Relaxed structures: P63/mmc ZrNi3(10-11) on I4/mmm Ca4Sb2O(001)

2 cells of ZrNi3(10-11) on 3 of Ca4Sb2O(001), with [11-2-3] along [1-10]; the film is strained by +4.5% and −3.9% in the plane and +0.2% along its normal. The learned potential PET-MAD placed the film on the substrate, for up to three pairs of terminations. DFT then relaxed up to 6 Å on each side of the interface, with the rest of the substrate held and the rest of the film rigid, and the same atoms of each slab alone.

The interface (36 Ca, 48 Ni, 9 O, 18 Sb and 16 Zr atoms), relaxed in r2SCAN+rVV10:
127
Lattice="4.679 4.679 0 -9.358 4.679 0 0 0 48" pbc="T T F"
Ca 0 0 6.642
Ca -4.679 4.679 6.642
Ca 0 4.679 6.642
Sb -2.343 2.341 6.878
Sb 2.336 2.341 6.878
Sb -2.343 7.02 6.878
O -4.679 4.677 9.111
O 0 4.677 9.111
O -4.679 9.356 9.111
Ca -4.678 2.338 9.168
Ca 0.001 2.338 9.168
Ca -7.02 4.676 9.167
Ca -2.341 4.676 9.167
Ca 2.338 4.676 9.167
Ca -4.678 7.017 9.168
Sb -2.34 2.34 11.435
Sb 2.34 2.339 11.435
Sb -2.34 7.018 11.435
Ca 0 0 11.857
Ca -4.679 4.679 11.857
Ca 0 4.679 11.857
Ca -2.34 2.34 14.611
Ca 2.34 2.339 14.611
Ca -2.34 7.018 14.611
Sb 0 0 15.033
Sb -4.679 4.679 15.033
Sb 0 4.679 15.033
Ca -4.679 2.34 17.297
O -2.34 2.34 17.297
Ca 0 2.339 17.297
O 2.34 2.339 17.297
Ca -7.019 4.679 17.297
Ca -2.34 4.679 17.297
Ca 2.339 4.679 17.297
Ca -4.679 7.018 17.297
O -2.34 7.018 17.297
Sb 0 0 19.561
Sb -4.679 4.679 19.561
Sb 0 4.679 19.561
Ca -2.34 2.34 19.983
Ca 2.34 2.339 19.983
Ca -2.34 7.018 19.983
Ca 0 0 22.737
Ca -4.679 4.679 22.737
Ca 0 4.679 22.737
Sb -2.34 2.34 23.159
Sb 2.34 2.339 23.159
Sb -2.34 7.018 23.159
Ca -0.009 2.316 25.314
Ca -2.379 4.646 25.329
O -9.312 4.698 25.339
O -4.664 4.665 25.264
O -0.045 4.627 25.361
Ca 2.339 4.629 25.418
Ca -6.955 4.719 25.402
Ca -4.644 7.033 25.418
Ca -0.019 6.984 25.4
Sb -2.366 7.052 27.646
Sb -2.463 2.151 27.664
Sb -6.859 7.06 27.785
Ca 0.16 0.24 27.944
Ca -0.233 4.399 27.968
Ca -4.485 4.616 28.144
Ni 3.248 3.891 29.799
Ni 1.015 5.581 29.818
Ni -1.276 6.505 29.815
Ni -3.834 7.527 29.767
Zr -1.704 2.057 30.679
Zr -6.543 4.261 30.747
Ni 0.395 0.507 30.866
Ni -4.179 3.042 30.905
Zr 1.396 3.022 31.11
Ni -0.772 4.451 31.12
Zr -3.18 5.453 31.237
Ni -5.557 6.641 31.236
Ni 1.065 5.687 32.229
Ni -3.691 7.967 32.235
Ni 3.37 4.39 32.257
Ni -1.203 6.768 32.278
Ni -0.258 2.044 32.84
Ni -2.715 3.339 32.81
Ni -4.945 4.425 32.836
Ni -7.442 5.641 32.781
Ni 1.586 3.352 33.842
Zr -0.695 4.607 33.804
Zr -5.409 6.93 33.831
Ni -3.08 5.705 33.877
Ni -4.447 2.429 34.252
Ni -9.148 4.743 34.25
Zr -2.146 1.171 34.351
Zr -6.83 3.519 34.35
Ni -0.118 2.46 35.35
Ni -2.617 3.722 35.311
Ni -4.797 4.799 35.35
Ni -7.296 6.061 35.311
Ni 3.009 3.697 35.909
Ni 0.827 4.776 35.948
Ni -1.67 6.037 35.909
Ni -3.852 7.115 35.948
Zr -4.322 2.638 36.905
Zr -9.001 4.978 36.905
Ni -2.01 1.401 36.998
Ni -6.689 3.74 36.998
Ni 1.305 2.79 37.395
Zr -1.065 3.89 37.421
Ni -3.374 5.129 37.395
Zr -5.744 6.23 37.421
Ni 3.148 4.101 38.423
Ni -1.531 6.44 38.423
Ni 0.946 5.182 38.462
Ni -3.733 7.521 38.462
Ni -0.525 1.736 38.97
Ni -2.809 2.857 39
Ni -5.204 4.076 38.97
Ni -7.488 5.196 39
Ni -0.912 4.105 40.025
Ni -5.591 6.445 40.025
Zr 1.463 3.052 40.094
Zr -3.216 5.392 40.094
Ni 2.413 5.574 40.361
Ni -2.266 7.913 40.361
Zr -0.022 6.553 40.533
Zr -4.701 8.892 40.533
Ni -0.433 2.034 41.386
Ni -2.661 3.154 41.393
Ni -5.112 4.374 41.386
Ni -7.34 5.493 41.393

The strained slab of P63/mmc ZrNi3(10-11) alone (48 Ni and 16 Zr atoms), relaxed in r2SCAN+rVV10:
64
Lattice="4.679 4.679 0 -9.358 4.679 0 0 0 25.6" pbc="T T F"
Ni 0.888 5.295 7.049
Ni -3.791 7.634 7.049
Ni 3.383 4.052 7.059
Ni -1.296 6.392 7.059
Zr -1.731 1.898 7.851
Zr -6.41 4.237 7.851
Ni 0.533 0.558 8.05
Ni -4.146 2.897 8.05
Zr 1.446 3.068 8.352
Ni -0.873 4.309 8.405
Zr -3.233 5.408 8.352
Ni -5.552 6.648 8.405
Ni 3.449 4.371 9.449
Ni 1.041 5.607 9.414
Ni -1.23 6.71 9.449
Ni -3.638 7.947 9.414
Ni -0.246 2.018 9.992
Ni -2.711 3.268 9.963
Ni -4.925 4.358 9.992
Ni -7.39 5.608 9.963
Ni 1.61 3.311 11.029
Zr -0.698 4.544 11.005
Ni -3.069 5.65 11.029
Zr -5.377 6.883 11.005
Ni -4.441 2.365 11.411
Ni -9.12 4.705 11.411
Zr -2.131 1.129 11.521
Zr -6.81 3.469 11.521
Ni -0.103 2.407 12.522
Ni -2.602 3.669 12.483
Ni -4.782 4.747 12.522
Ni -7.281 6.009 12.483
Ni 3.024 3.645 13.082
Ni 0.842 4.723 13.121
Ni -1.655 5.984 13.082
Ni -3.837 7.063 13.121
Zr -4.307 2.586 14.078
Zr -8.986 4.925 14.078
Ni -1.995 1.348 14.17
Ni -6.674 3.688 14.17
Ni 1.32 2.737 14.568
Zr -1.05 3.838 14.593
Ni -3.359 5.077 14.568
Zr -5.729 6.177 14.593
Ni 3.163 4.048 15.595
Ni 0.961 5.129 15.634
Ni -1.516 6.388 15.595
Ni -3.718 7.468 15.634
Ni -0.51 1.684 16.142
Ni -5.189 4.023 16.142
Ni -2.794 2.804 16.172
Ni -7.473 5.144 16.172
Ni -0.897 4.053 17.198
Ni -5.576 6.392 17.198
Zr 1.478 3 17.266
Zr -3.201 5.339 17.266
Ni 2.428 5.521 17.533
Ni -2.251 7.861 17.533
Zr -0.008 6.5 17.705
Zr -4.686 8.839 17.705
Ni -0.418 1.982 18.559
Ni -2.646 3.101 18.566
Ni -5.097 4.321 18.559
Ni -7.325 5.44 18.566

The interface (36 Ca, 48 Ni, 9 O, 18 Sb and 16 Zr atoms), relaxed in r2SCAN+rVV10:
127
Lattice="4.679 4.679 0 -9.358 4.679 0 0 0 48" pbc="T T F"
Ca 0 0 6.853
Ca -4.679 4.679 6.853
Ca 0 4.679 6.853
Sb -2.343 2.341 7.089
Sb 2.336 2.341 7.089
Sb -2.343 7.02 7.089
O -4.679 4.677 9.322
O 0 4.677 9.322
O -4.679 9.356 9.322
Ca -4.678 2.338 9.379
Ca 0.001 2.338 9.379
Ca -7.02 4.676 9.378
Ca -2.341 4.676 9.378
Ca 2.338 4.676 9.378
Ca -4.678 7.017 9.379
Sb -2.34 2.34 11.646
Sb 2.34 2.339 11.646
Sb -2.34 7.018 11.646
Ca 0 0 12.068
Ca -4.679 4.679 12.068
Ca 0 4.679 12.068
Ca -2.34 2.34 14.822
Ca 2.34 2.339 14.822
Ca -2.34 7.018 14.822
Sb 0 0 15.244
Sb -4.679 4.679 15.244
Sb 0 4.679 15.244
Ca -4.679 2.34 17.508
O -2.34 2.34 17.508
Ca 0 2.339 17.508
O 2.34 2.339 17.508
Ca -7.019 4.679 17.508
Ca -2.34 4.679 17.508
Ca 2.339 4.679 17.508
Ca -4.679 7.018 17.508
O -2.34 7.018 17.508
Sb 0 0 19.772
Sb -4.679 4.679 19.772
Sb 0 4.679 19.772
Ca -2.34 2.34 20.194
Ca 2.34 2.339 20.194
Ca -2.34 7.018 20.194
Ca 0 0 22.948
Ca -4.679 4.679 22.948
Ca 0 4.679 22.948
Sb -2.34 2.34 23.37
Sb 2.34 2.339 23.37
Sb -2.34 7.018 23.37
Ca -2.287 4.692 25.526
O 0.013 4.669 25.492
Ca 2.332 4.66 25.534
O -4.686 9.327 25.486
Ca -4.656 2.348 25.593
Ca 0.005 2.299 25.615
O -4.649 4.702 25.557
Ca -4.694 7.03 25.568
Ca -7.032 4.641 25.697
Sb -2.354 2.32 27.712
Ca -4.384 4.851 28.047
Sb -7.016 6.867 28.004
Sb -2.223 7.091 28.113
Ca 0.07 4.687 28.2
Ca 4.36 4.495 28.421
Ni -6.13 4.292 29.823
Ni -1.091 2.301 29.911
Ni -3.559 3.06 29.921
Ni -8.141 5.74 30.009
Ni -2.448 5.493 30.305
Ni -5.268 6.695 30.32
Ni 2.074 3.311 30.425
Ni -0.314 4.483 30.673
Zr -3.053 7.91 31.323
Ni 4.061 4.48 31.384
Zr 1.787 5.745 31.366
Ni -0.655 6.82 31.447
Ni -2.094 3.54 31.869
Zr -4.436 4.633 31.859
Ni -6.758 5.75 31.929
Zr 0.29 2.319 32.046
Ni 2.338 3.599 32.91
Ni -2.394 5.895 32.91
Ni -4.903 7.139 32.855
Ni -0.189 4.892 32.983
Ni -3.949 2.476 33.492
Ni -6.162 3.529 33.495
Ni -8.621 4.744 33.476
Ni -1.444 1.188 33.559
Zr -1.921 3.748 34.501
Zr -6.595 6.067 34.502
Ni 0.395 2.504 34.628
Ni -4.293 4.837 34.561
Ni 3.697 3.879 34.961
Zr 1.327 4.993 35.032
Ni -0.988 6.25 34.964
Zr -3.352 7.333 35.032
Ni -1.318 1.608 36.048
Ni -3.817 2.87 36.009
Ni -5.997 3.947 36.048
Ni -8.496 5.209 36.009
Ni 1.799 2.833 36.611
Ni -0.378 3.911 36.645
Ni -2.88 5.172 36.611
Ni -5.057 6.25 36.645
Zr 3.841 4.13 37.607
Zr -0.838 6.47 37.607
Ni 1.468 5.218 37.691
Ni -3.211 7.558 37.691
Ni 0.096 1.935 38.112
Zr -2.282 3.012 38.105
Ni -4.583 4.274 38.112
Zr -6.961 5.352 38.105
Ni 1.949 3.228 39.113
Ni -0.258 4.319 39.146
Ni -2.73 5.568 39.113
Ni -4.937 6.658 39.146
Ni -1.734 0.879 39.749
Ni -6.413 3.219 39.749
Ni 0.659 6.665 39.811
Ni -4.02 9.005 39.811
Ni -2.135 3.272 40.612
Ni -6.814 5.612 40.612
Zr 0.227 2.199 40.735
Zr -4.452 4.539 40.735
Ni 1.212 4.632 41.02
Ni -3.467 6.971 41.02
Zr -1.226 5.642 41.169
Zr -5.904 7.982 41.169

The strained slab of P63/mmc ZrNi3(10-11) alone (48 Ni and 16 Zr atoms), relaxed in r2SCAN+rVV10:
64
Lattice="4.679 4.679 0 -9.358 4.679 0 0 0 25.6" pbc="T T F"
Ni -1.077 2.113 7.186
Ni -3.476 3.227 7.227
Ni -5.755 4.452 7.186
Ni -8.155 5.567 7.227
Ni -0.36 4.415 7.708
Ni -5.038 6.754 7.708
Ni 2.157 3.145 7.75
Ni -2.523 5.485 7.75
Ni 4.053 4.461 8.586
Zr 1.75 5.689 8.573
Ni -0.626 6.8 8.585
Zr -2.929 8.029 8.573
Ni -2.038 3.457 9.121
Ni -6.716 5.797 9.12
Zr 0.298 2.289 9.228
Zr -4.381 4.628 9.228
Ni -0.18 4.836 10.118
Ni -4.859 7.176 10.118
Ni 2.346 3.575 10.17
Ni -2.333 5.914 10.17
Ni -3.925 2.412 10.713
Ni -8.603 4.752 10.713
Ni -1.445 1.172 10.767
Ni -6.124 3.511 10.767
Zr -1.891 3.706 11.729
Zr -6.571 6.045 11.728
Ni 0.417 2.461 11.85
Ni -4.262 4.8 11.85
Ni 3.722 3.857 12.194
Ni -0.957 6.196 12.194
Zr 1.349 4.956 12.266
Zr -3.33 7.295 12.266
Ni -3.795 2.832 13.242
Ni -8.474 5.172 13.242
Ni -1.296 1.57 13.281
Ni -5.975 3.909 13.281
Ni 1.821 2.795 13.845
Ni -2.858 5.134 13.845
Ni -0.357 3.873 13.879
Ni -5.036 6.212 13.879
Zr 3.862 4.093 14.841
Zr -0.816 6.432 14.841
Ni 1.49 5.181 14.924
Ni -3.189 7.52 14.924
Ni 0.117 1.897 15.345
Zr -2.261 2.975 15.338
Ni -4.562 4.236 15.345
Zr -6.94 5.314 15.338
Ni 1.971 3.191 16.346
Ni -2.708 5.53 16.346
Ni -0.237 4.281 16.38
Ni -4.915 6.621 16.38
Ni 2.967 5.52 16.982
Ni 0.681 6.627 17.045
Ni -1.712 7.86 16.982
Ni -3.998 8.967 17.045
Ni -2.113 3.235 17.845
Ni -6.792 5.574 17.845
Zr 0.249 2.162 17.969
Zr -4.43 4.501 17.969
Ni 1.234 4.594 18.253
Ni -3.445 6.933 18.253
Zr -1.204 5.604 18.402
Zr -5.883 7.944 18.402

The interface (36 Ca, 48 Ni, 9 O, 18 Sb and 16 Zr atoms), relaxed in r2SCAN+rVV10:
127
Lattice="4.679 4.679 0 -9.358 4.679 0 0 0 48" pbc="T T F"
Ca 0 0 6.534
Ca -4.679 4.679 6.534
Ca 0 4.679 6.534
Sb -2.343 2.341 6.77
Sb 2.336 2.341 6.77
Sb -2.343 7.02 6.77
O -4.679 4.677 9.003
O 0 4.677 9.003
O -4.679 9.356 9.003
Ca -4.678 2.338 9.06
Ca 0.001 2.338 9.06
Ca -7.02 4.676 9.059
Ca -2.341 4.676 9.059
Ca 2.338 4.676 9.059
Ca -4.678 7.017 9.06
Sb -2.34 2.34 11.327
Sb 2.34 2.339 11.327
Sb -2.34 7.018 11.327
Ca 0 0 11.749
Ca -4.679 4.679 11.749
Ca 0 4.679 11.749
Ca -2.34 2.34 14.503
Ca 2.34 2.339 14.503
Ca -2.34 7.018 14.503
Sb 0 0 14.925
Sb -4.679 4.679 14.925
Sb 0 4.679 14.925
Ca -4.679 2.34 17.189
O -2.34 2.34 17.189
Ca 0 2.339 17.189
O 2.34 2.339 17.189
Ca -7.019 4.679 17.189
Ca -2.34 4.679 17.189
Ca 2.339 4.679 17.189
Ca -4.679 7.018 17.189
O -2.34 7.018 17.189
Sb 0 0 19.453
Sb -4.679 4.679 19.453
Sb 0 4.679 19.453
Ca -2.34 2.34 19.875
Ca 2.34 2.339 19.875
Ca -2.34 7.018 19.875
Ca 0 0 22.629
Ca -4.679 4.679 22.629
Ca 0 4.679 22.629
Sb -2.34 2.34 23.052
Sb 2.34 2.339 23.052
Sb -2.34 7.018 23.052
O -4.682 4.658 25.037
O 0.01 0.009 25.243
Ca 0.004 2.34 25.208
Ca 2.38 4.682 25.199
Ca -4.667 2.369 25.282
Ca -7 4.654 25.293
O 0.011 4.696 25.284
Ca -4.667 6.984 25.306
Ca -2.377 4.699 25.352
Sb -6.952 6.945 27.409
Sb -2.371 2.444 27.571
Ca 0.278 4.54 27.734
Ca -0.086 0.253 27.948
Sb -2.527 6.981 27.922
Ca -4.78 4.506 28.493
Zr -1.594 5.129 30.302
Ni -3.926 6.387 30.309
Zr -6.359 7.547 30.253
Ni 0.666 3.953 30.461
Zr -2.949 1.655 30.584
Ni -0.608 0.559 30.811
Zr -7.647 4.061 30.767
Ni -5.315 2.865 30.905
Ni -3.467 4.244 31.596
Ni 1.213 1.902 31.699
Ni -5.644 5.358 31.65
Ni -1.034 2.956 31.753
Ni 2.152 4.25 32.337
Ni -0.047 5.364 32.348
Ni -2.517 6.564 32.309
Ni -4.714 7.657 32.317
Ni -2.862 1.943 33.337
Zr -0.492 0.844 33.375
Zr -5.159 3.199 33.377
Ni -7.538 4.277 33.358
Ni 0.436 3.349 33.773
Zr -1.936 4.43 33.846
Ni -4.243 5.681 33.76
Zr -6.61 6.775 33.849
Ni 2.285 4.647 34.821
Ni 0.102 5.728 34.848
Ni -2.391 6.98 34.818
Ni -4.578 8.061 34.842
Ni -1.454 2.28 35.42
Ni -6.133 4.619 35.42
Ni -3.636 3.358 35.459
Ni -8.315 5.698 35.459
Zr 0.579 3.573 36.434
Zr -4.1 5.913 36.434
Ni -1.787 4.68 36.508
Ni -6.466 7.02 36.508
Ni 1.518 6.069 36.845
Ni -3.161 8.408 36.845
Zr 3.825 4.813 36.965
Zr -0.854 7.153 36.965
Ni -1.301 2.691 37.927
Ni -5.98 5.03 37.927
Ni 1.179 1.438 37.981
Ni -3.5 3.778 37.981
Ni -0.406 4.951 38.529
Ni -5.085 7.291 38.529
Ni 2.115 3.688 38.567
Ni -2.564 6.027 38.567
Zr -3.042 1.563 39.465
Zr -7.721 3.902 39.465
Ni -0.716 0.36 39.583
Ni -5.395 2.7 39.583
Zr 0.207 2.84 40.136
Ni -2.09 4.079 40.099
Zr -4.471 5.18 40.136
Ni -6.769 6.419 40.099
Ni 2.293 4.135 41.007
Ni -0.188 5.393 40.979
Ni -2.386 6.475 41.007
Ni -4.867 7.733 40.979
Ni -1.688 1.772 41.502
Ni -3.9 2.964 41.454
Ni -6.367 4.112 41.502
Ni -8.579 5.303 41.454

The strained slab of P63/mmc ZrNi3(10-11) alone (48 Ni and 16 Zr atoms), relaxed in r2SCAN+rVV10:
64
Lattice="4.679 4.679 0 -9.358 4.679 0 0 0 25.6" pbc="T T F"
Zr -1.532 5.208 7.184
Zr -6.212 7.548 7.184
Ni 0.741 3.943 7.313
Ni -3.938 6.282 7.314
Zr -2.992 1.67 7.648
Zr -7.671 4.01 7.648
Ni -0.613 0.597 7.772
Ni -5.292 2.937 7.771
Ni 1.26 1.897 8.547
Ni -3.419 4.236 8.547
Ni -0.992 2.984 8.61
Ni -5.671 5.324 8.61
Ni 2.188 4.221 9.219
Ni -0.038 5.326 9.242
Ni -2.491 6.56 9.219
Ni -4.717 7.665 9.242
Ni -2.846 1.922 10.249
Ni -7.525 4.261 10.25
Zr -0.467 0.849 10.272
Zr -5.146 3.188 10.272
Ni 0.456 3.337 10.664
Ni -4.223 5.676 10.664
Zr -1.921 4.414 10.759
Zr -6.6 6.754 10.759
Ni 2.301 4.628 11.718
Ni 0.115 5.712 11.75
Ni -2.378 6.967 11.718
Ni -4.564 8.052 11.75
Ni -1.438 2.264 12.324
Ni -6.117 4.604 12.324
Ni -3.62 3.342 12.363
Ni -8.299 5.682 12.363
Zr 0.595 3.558 13.338
Zr -4.084 5.897 13.338
Ni -1.77 4.664 13.412
Ni -6.449 7.004 13.412
Ni 1.534 6.053 13.749
Ni -3.145 8.393 13.749
Zr 3.841 4.798 13.869
Zr -0.838 7.137 13.869
Ni -1.285 2.675 14.831
Ni -5.964 5.014 14.831
Ni 1.195 1.423 14.884
Ni -3.484 3.762 14.884
Ni -0.39 4.936 15.432
Ni -5.069 7.275 15.432
Ni 2.131 3.672 15.471
Ni -2.548 6.012 15.471
Zr -3.025 1.547 16.369
Zr -7.704 3.887 16.369
Ni 3.979 5.024 16.487
Ni -0.7 7.363 16.487
Zr 0.224 2.824 17.04
Ni -2.074 4.063 17.003
Zr -4.455 5.164 17.04
Ni -6.753 6.403 17.003
Ni 2.309 4.12 17.911
Ni -0.172 5.377 17.883
Ni -2.37 6.459 17.911
Ni -4.851 7.717 17.883
Ni -1.671 1.757 18.406
Ni -3.884 2.948 18.358
Ni -6.351 4.096 18.406
Ni -8.563 5.288 18.358
